Relaxed structures: Pa-3 RuS2(100) on Fm-3m NiO(100)

1 cell of RuS2(100) on 2 of NiO(100), with [001] along [01-1]; the film is strained by +4.5% and +4.4% in the plane and −1.4% along its normal. The learned potential PET-MAD placed the film on the substrate, for up to three pairs of terminations. DFT then relaxed up to 6 Å on each side of the interface, with the rest of the substrate held and the rest of the film rigid, and the same atoms of each slab alone.

The interface (36 Ni, 36 O, 16 Ru and 32 S atoms), relaxed in r2SCAN+rVV10:
120
Lattice="0 5.8625 0 -5.8727 0 0 0 0 53.76" pbc="T T F"
O -4.407 1.442 6.828
O -1.47 1.442 6.828
Ni -2.939 2.907 6.843
Ni -0.003 2.907 6.843
O -4.407 4.373 6.828
O -1.471 4.373 6.828
Ni -2.939 5.839 6.84
Ni -0.003 5.839 6.84
Ni -4.407 1.441 8.939
Ni -1.471 1.441 8.939
Ni -4.407 4.372 8.939
Ni -1.471 4.372 8.939
O -2.939 2.906 8.96
O -0.003 2.906 8.96
O -2.938 5.838 8.957
O -0.002 5.838 8.957
Ni -2.937 2.906 11.042
Ni -0.001 2.906 11.042
Ni -2.938 5.838 11.041
Ni -0.001 5.838 11.041
O -4.405 1.441 11.06
O -1.469 1.441 11.06
O -4.406 4.372 11.06
O -1.469 4.372 11.06
Ni -4.404 1.44 13.152
Ni -1.468 1.44 13.152
O -2.936 2.906 13.152
O 0 2.906 13.152
Ni -4.404 4.371 13.152
Ni -1.468 4.371 13.152
O -2.936 5.837 13.152
O 0 5.837 13.152
O -4.404 1.445 15.226
O -1.468 1.445 15.226
Ni -2.936 2.911 15.226
Ni 0 2.911 15.226
O -4.404 4.376 15.226
O -1.468 4.376 15.226
Ni -2.936 5.842 15.226
Ni 0 5.842 15.226
Ni -4.404 1.45 17.3
Ni -1.468 1.45 17.3
O -2.936 2.916 17.3
O 0 2.916 17.3
Ni -4.404 4.382 17.3
Ni -1.468 4.382 17.3
O -2.936 5.847 17.3
O 0 5.847 17.3
O -4.405 1.456 19.38
O -1.467 1.456 19.387
Ni -2.932 2.922 19.384
Ni -0.004 2.922 19.395
O -4.404 4.387 19.38
O -1.469 4.387 19.387
Ni -2.932 5.853 19.395
Ni -0.004 5.853 19.384
O -2.92 0.002 21.479
Ni -4.405 1.467 21.454
Ni -1.468 1.468 21.499
O -2.925 2.922 21.463
O -0.015 2.933 21.48
Ni -4.403 4.398 21.454
Ni -1.467 4.399 21.499
O -0.01 5.854 21.463
O -4.408 1.472 23.437
O -4.399 4.404 23.437
Ni -0.003 0.039 23.512
Ni -2.931 2.97 23.512
Ni -2.97 0.004 23.632
O -1.47 1.491 23.563
Ni -5.837 2.935 23.632
O -1.465 4.422 23.563
S -3.588 0.073 25.906
S -5.209 3.005 25.905
Ru -2.989 2.218 26.525
Ru -5.808 5.15 26.525
S -0.681 1.622 27.019
S -2.243 4.553 27.019
S -3.608 1.694 28.606
S -5.189 4.624 28.606
Ru -5.869 2.349 29.224
Ru -2.928 5.281 29.223
S -0.665 0.089 29.84
S -2.259 3.022 29.84
S -3.59 0.077 31.387
S -5.207 3.008 31.386
Ru -2.93 2.355 31.993
Ru -5.867 5.284 31.993
S -0.654 1.698 32.6
S -2.27 4.629 32.6
S -3.59 1.699 34.156
S -5.207 4.63 34.156
Ru -5.867 2.355 34.763
Ru -2.929 5.285 34.764
S -0.654 0.078 35.371
S -2.27 3.01 35.37
S -3.59 0.077 36.927
S -5.207 3.008 36.926
Ru -2.93 2.355 37.533
Ru -5.867 5.284 37.533
S -0.654 1.698 38.14
S -2.27 4.629 38.14
S -3.59 1.699 39.696
S -5.207 4.63 39.696
Ru -5.867 2.355 40.303
Ru -2.929 5.285 40.304
S -0.654 0.078 40.911
S -2.27 3.01 40.91
S -3.606 0.097 42.461
S -5.189 3.029 42.462
Ru -2.92 2.362 43.068
Ru -0.001 5.292 43.068
S -0.652 1.682 43.672
S -2.268 4.614 43.669
S -3.595 1.641 45.301
S -5.202 4.574 45.299
Ru -0.071 2.248 45.735
Ru -2.851 5.177 45.732
S -0.707 0.075 46.376
S -2.218 3.008 46.374

The strained slab of Pa-3 RuS2(100) alone (16 Ru and 32 S atoms), relaxed in r2SCAN+rVV10:
48
Lattice="0 5.8625 0 -5.8727 0 0 0 0 33.6" pbc="T T F"
S -3.647 0.091 6.558
S -5.15 3.022 6.557
Ru -3.024 2.238 7.207
Ru -5.773 5.169 7.206
S -0.661 1.641 7.655
S -2.263 4.572 7.656
S -3.6 1.691 9.266
S -5.197 4.623 9.266
Ru -5.871 2.353 9.877
Ru -2.926 5.284 9.877
S -0.67 0.088 10.492
S -2.256 3.02 10.492
S -3.591 0.076 12.039
S -5.207 3.008 12.039
Ru -2.93 2.354 12.645
Ru -5.868 5.284 12.646
S -0.654 1.697 13.252
S -2.271 4.628 13.253
S -3.59 1.698 14.808
S -5.207 4.629 14.808
Ru -5.867 2.354 15.416
Ru -2.93 5.284 15.416
S -0.655 0.077 16.023
S -2.27 3.009 16.023
S -3.591 0.076 17.579
S -5.207 3.008 17.579
Ru -2.93 2.354 18.185
Ru -5.868 5.284 18.186
S -0.654 1.697 18.792
S -2.271 4.628 18.793
S -3.59 1.698 20.348
S -5.207 4.629 20.348
Ru -5.867 2.354 20.956
Ru -2.93 5.284 20.956
S -0.655 0.077 21.563
S -2.27 3.009 21.562
S -3.606 0.096 23.113
S -5.189 3.028 23.114
Ru -2.92 2.361 23.721
Ru -0.001 5.291 23.72
S -0.652 1.682 24.325
S -2.268 4.613 24.322
S -3.595 1.64 25.954
S -5.203 4.573 25.951
Ru -0.071 2.247 26.387
Ru -2.851 5.176 26.385
S -0.708 0.074 27.029
S -2.218 3.008 27.026
